Relaxed surfaces of La3NbO7 (Pnma)

Miller indices refer to the conventional cell with roughly a = 7.7 Å, b = 11.1 Å, c = 7.6 Å. A slab's termination, or an adsorbate's site, needn't be the most stable one. Unless it was free, the lattice is the bulk crystal's, which may come from another functional.

A (110) slab with H added as an adsorbate (1 H, 24 La, 8 Nb and 56 O atoms, net moment 1 μB), relaxed in r2SCAN with the first 25 atoms held:
89
Lattice="7.6815 0 0 0 13.604 0 0 0 28.3392" pbc="T T F"
O 1.807 7.164 6.93
O 3.399 9.839 7.289
O 7.16 3.184 7.382
O 4.206 3.055 7.521
O 5.78 6.692 7.475
O 0.459 9.934 7.502
O 1.808 13.463 7.594
O 5.251 0.368 7.753
Nb 1.863 8.758 7.948
La 0.112 5.756 7.959
La 3.846 5.587 8.084
La 7.401 12.539 8.136
La 1.672 2.162 8.158
Nb 5.753 2.176 8.151
La 5.582 8.913 8.189
La 3.498 12.033 8.203
O 1.89 4.485 8.84
O 3.535 7.746 8.901
O 5.598 11.231 8.911
O 7.407 1.116 9.092
O 0.627 7.782 9.247
O 2.291 10.044 9.734
O 5.361 2.744 9.934
O 7.007 5.3 10.252
O 0.358 12.138 10.393
O 2.098 2.067 10.464
O 4.212 5.405 10.504
O 5.669 8.792 10.542
O 3.096 12.563 10.576
La 3.562 7.918 11.167
La 4.085 1.066 11.313
La 2.074 4.361 11.264
Nb 1.922 11.088 11.258
La 5.911 11.1 11.308
La 0.264 0.815 11.397
Nb 5.754 4.346 11.357
La 7.402 7.506 11.435
O 0.449 9.9 11.945
O 7.145 3.115 12.008
O 3.525 10.161 12.044
O 5.908 13.434 12.046
O 1.812 6.659 12.109
O 4.204 3.345 12.259
O 5.991 5.517 12.847
O 1.8 11.906 13.192
O 3.448 0.824 13.558
O 1.827 4.291 13.738
O 0.36 0.92 13.832
O 4.37 7.731 13.774
O 5.823 11.126 13.778
O 7.219 7.8 13.924
La 7.536 3.28 14.45
La 0.154 10.194 14.434
La 3.759 10.245 14.388
La 3.676 3.118 14.514
La 1.849 6.619 14.52
Nb 1.925 13.463 14.542
La 5.802 13.439 14.576
Nb 5.738 6.723 14.658
O 4.363 5.357 15.304
O 1.98 8.948 15.267
O 5.615 2.134 15.405
O 7.366 5.527 15.37
O 3.522 12.44 15.429
O 0.462 12.398 15.536
O 2.156 1.652 15.784
O 5.665 7.475 16.391
O 7.303 9.813 16.844
O 4.272 9.96 16.753
O 0.187 3.096 16.852
O 2.024 6.619 16.984
O 5.838 13.346 17.053
Nb 1.88 2.065 17.633
La 0.185 5.285 17.641
La 1.939 8.918 17.609
La 5.954 2.042 17.726
La 4.137 5.8 17.673
Nb 5.641 9.176 17.813
La 7.649 12.108 17.839
La 3.883 12.275 17.757
O 2.383 3.844 18.096
O 3.466 1.149 18.169
O 5.797 4.369 18.295
O 0.539 0.996 18.449
O 1.976 11.117 18.351
O 7.324 7.875 18.729
O 4.347 8.04 18.666
O 5.732 10.775 18.812
H 7.12 7.766 19.664

A (110) slab with H added as an adsorbate (1 H, 24 La, 8 Nb and 56 O atoms, net moment 1 μB), relaxed in r2SCAN with the first 25 atoms held:
89
Lattice="7.6815 0 0 0 13.604 0 0 0 28.3392" pbc="T T F"
O 1.807 7.164 6.93
O 3.399 9.839 7.289
O 7.16 3.184 7.382
O 4.206 3.055 7.521
O 5.78 6.692 7.475
O 0.459 9.934 7.502
O 1.808 13.463 7.594
O 5.251 0.368 7.753
Nb 1.863 8.758 7.948
La 0.112 5.756 7.959
La 3.846 5.587 8.084
La 7.401 12.539 8.136
La 1.672 2.162 8.158
Nb 5.753 2.176 8.151
La 5.582 8.913 8.189
La 3.498 12.033 8.203
O 1.89 4.485 8.84
O 3.535 7.746 8.901
O 5.598 11.231 8.911
O 7.407 1.116 9.092
O 0.627 7.782 9.247
O 2.291 10.044 9.734
O 5.361 2.744 9.934
O 7.007 5.3 10.252
O 0.358 12.138 10.393
O 2.11 2.055 10.467
O 4.227 5.369 10.526
O 5.607 8.831 10.57
O 3.189 12.535 10.563
La 4.113 1.086 11.243
La 3.446 8.027 11.171
Nb 5.759 4.31 11.326
La 2.07 4.364 11.274
Nb 1.953 11.12 11.278
La 5.972 11.103 11.319
La 0.326 0.743 11.441
La 7.348 7.516 11.429
O 0.472 9.865 11.921
O 7.133 3.03 11.966
O 5.909 13.456 12.037
O 1.765 6.634 12.092
O 4.22 3.336 12.324
O 3.339 10.207 12.327
O 6.147 5.402 12.866
O 1.458 12.261 12.925
O 3.425 0.816 13.495
O 4.453 7.57 13.476
O 1.726 4.253 13.763
O 6.057 11.119 13.754
O 7.264 7.797 13.927
O 0.36 0.932 14.003
La 7.309 3.374 14.385
La 0.461 10.256 14.365
La 5.64 13.411 14.438
La 1.744 6.606 14.5
Nb 1.938 13.459 14.453
La 3.526 3.042 14.556
Nb 5.746 6.653 14.56
La 4.332 9.822 14.71
O 3.618 12.226 15.032
O 4.511 5.195 15.234
O 2.161 8.889 15.294
O 5.519 2.091 15.397
O 7.33 5.589 15.455
O 1.038 12.251 15.876
O 2.406 1.219 16.007
O 5.299 7.693 16.059
O 6.919 9.944 16.507
O 0.319 2.964 16.704
O 2.136 6.512 16.93
O 5.659 13.193 16.979
O 4.111 10.136 17.061
La 3.452 12.454 17.318
La 4.217 5.629 17.602
La 2.265 8.757 17.626
La 6.003 1.94 17.684
Nb 1.905 1.959 17.704
La 0.31 5.184 17.682
La 7.369 11.907 17.804
Nb 5.881 8.88 17.879
O 2.447 3.786 18.057
O 5.911 4.216 18.24
O 7.232 7.622 18.203
O 0.503 0.918 18.448
O 3.479 1.133 18.4
O 4.291 7.848 18.528
O 1.854 11.074 18.767
O 6.214 10.248 19.063
H 1.927 11.065 19.727

A (110) slab with H added as an adsorbate (1 H, 24 La, 8 Nb and 56 O atoms, net moment 1 μB), relaxed in r2SCAN with the first 25 atoms held:
89
Lattice="7.6815 0 0 0 13.604 0 0 0 28.3392" pbc="T T F"
O 1.807 7.164 6.93
O 3.399 9.839 7.289
O 7.16 3.184 7.382
O 4.206 3.055 7.521
O 5.78 6.692 7.475
O 0.459 9.934 7.502
O 1.808 13.463 7.594
O 5.251 0.368 7.753
Nb 1.863 8.758 7.948
La 0.112 5.756 7.959
La 3.846 5.587 8.084
La 7.401 12.539 8.136
La 1.672 2.162 8.158
Nb 5.753 2.176 8.151
La 5.582 8.913 8.189
La 3.498 12.033 8.203
O 1.89 4.485 8.84
O 3.535 7.746 8.901
O 5.598 11.231 8.911
O 7.407 1.116 9.092
O 0.627 7.782 9.247
O 2.291 10.044 9.734
O 5.361 2.744 9.934
O 7.007 5.3 10.252
O 0.358 12.138 10.393
O 2.116 2.035 10.463
O 4.199 5.399 10.531
O 5.593 8.839 10.585
O 3.198 12.5 10.579
La 3.465 7.946 11.182
Nb 1.934 11.096 11.23
La 4.114 1.084 11.301
Nb 5.735 4.317 11.335
La 2.031 4.352 11.268
La 5.924 11.122 11.326
La 0.298 0.78 11.444
La 7.328 7.491 11.449
O 0.426 9.933 11.913
O 7.138 3.063 11.96
O 1.741 6.629 12.08
O 5.918 13.443 12.093
O 4.183 3.327 12.298
O 3.255 10.161 12.322
O 6.083 5.43 12.873
O 1.548 12.302 12.98
O 3.465 0.77 13.55
O 4.296 7.535 13.576
O 1.725 4.279 13.747
O 5.917 11.074 13.798
O 0.551 1.076 13.884
O 7.249 7.849 13.904
La 0.353 10.223 14.327
La 7.353 3.355 14.386
La 3.542 3.072 14.538
La 1.801 6.592 14.504
Nb 1.92 13.409 14.508
Nb 5.745 6.628 14.563
La 4.176 9.725 14.648
La 5.589 13.369 14.567
O 4.304 5.257 15.3
O 2.047 8.9 15.25
O 3.447 12.324 15.34
O 5.538 2.094 15.377
O 7.286 5.584 15.46
O 0.654 12.435 15.584
O 2.31 1.384 15.913
O 5.391 7.761 16.178
O 7.316 9.914 16.678
O 0.251 3.016 16.762
O 2.033 6.558 16.984
O 4.116 9.901 16.968
O 5.794 13.261 16.996
La 4.141 5.672 17.584
La 1.896 8.875 17.599
Nb 1.931 1.949 17.683
La 5.979 1.978 17.672
La 0.248 5.188 17.689
Nb 5.92 9.036 17.712
La 3.891 12.086 17.79
La 7.628 12.093 17.897
O 2.452 3.765 18.037
O 3.457 1.064 18.34
O 5.833 4.283 18.252
O 7.157 7.801 18.409
O 1.908 11.067 18.423
O 0.508 0.956 18.468
O 4.202 7.901 18.81
O 5.857 10.677 18.761
H 4.377 7.912 19.756

A (110) slab (24 La, 8 Nb and 56 O atoms), relaxed in r2SCAN with the first 25 atoms held:
88
Lattice="7.6815 0 0 0 13.604 0 0 0 28.3392" pbc="T T F"
O 1.807 7.164 6.93
O 3.399 9.839 7.289
O 7.16 3.184 7.382
O 4.206 3.055 7.521
O 5.78 6.692 7.475
O 0.459 9.934 7.502
O 1.808 13.463 7.594
O 5.251 0.368 7.753
Nb 1.863 8.758 7.948
La 0.112 5.756 7.959
La 3.846 5.587 8.084
La 7.401 12.539 8.136
La 1.672 2.162 8.158
Nb 5.753 2.176 8.151
La 5.582 8.913 8.189
La 3.498 12.033 8.203
O 1.89 4.485 8.84
O 3.535 7.746 8.901
O 5.598 11.231 8.911
O 7.407 1.116 9.092
O 0.627 7.782 9.247
O 2.291 10.044 9.734
O 5.361 2.744 9.934
O 7.007 5.3 10.252
O 0.358 12.138 10.393
O 2.126 2.042 10.463
O 4.221 5.392 10.527
O 5.606 8.835 10.574
O 3.193 12.503 10.576
La 3.475 7.96 11.181
Nb 1.935 11.089 11.243
La 4.12 1.073 11.298
Nb 5.758 4.31 11.33
La 2.065 4.352 11.276
La 5.937 11.123 11.329
La 0.314 0.769 11.444
La 7.343 7.504 11.434
O 0.442 9.926 11.936
O 7.142 3.053 11.952
O 1.751 6.634 12.076
O 5.927 13.45 12.088
O 4.214 3.333 12.299
O 3.277 10.168 12.314
O 6.121 5.408 12.866
O 1.554 12.313 12.972
O 3.464 0.783 13.541
O 4.393 7.549 13.527
O 1.75 4.272 13.752
O 5.923 11.085 13.763
O 0.542 1.07 13.884
O 7.232 7.795 13.9
La 7.361 3.347 14.394
La 0.331 10.217 14.403
La 3.555 3.043 14.543
La 1.738 6.597 14.508
Nb 1.918 13.409 14.508
Nb 5.74 6.63 14.595
La 5.608 13.366 14.565
La 4.199 9.758 14.657
O 4.484 5.216 15.265
O 2.066 8.885 15.265
O 3.452 12.327 15.313
O 5.55 2.074 15.374
O 7.318 5.582 15.444
O 0.662 12.425 15.584
O 2.318 1.37 15.908
O 5.387 7.677 16.103
O 7.053 9.942 16.594
O 0.268 3.001 16.746
O 2.077 6.489 16.929
O 4.141 9.973 16.936
O 5.782 13.236 16.999
La 4.178 5.689 17.637
La 2.084 8.807 17.648
Nb 1.926 1.937 17.689
La 6.003 1.955 17.68
La 0.275 5.178 17.7
La 3.832 12.128 17.76
Nb 5.811 8.965 17.891
La 7.565 11.968 17.877
O 2.428 3.745 18.082
O 5.867 4.259 18.245
O 3.468 1.057 18.327
O 7.219 7.794 18.338
O 1.895 11.028 18.363
O 0.514 0.931 18.454
O 4.278 7.882 18.549
O 5.864 10.563 18.906
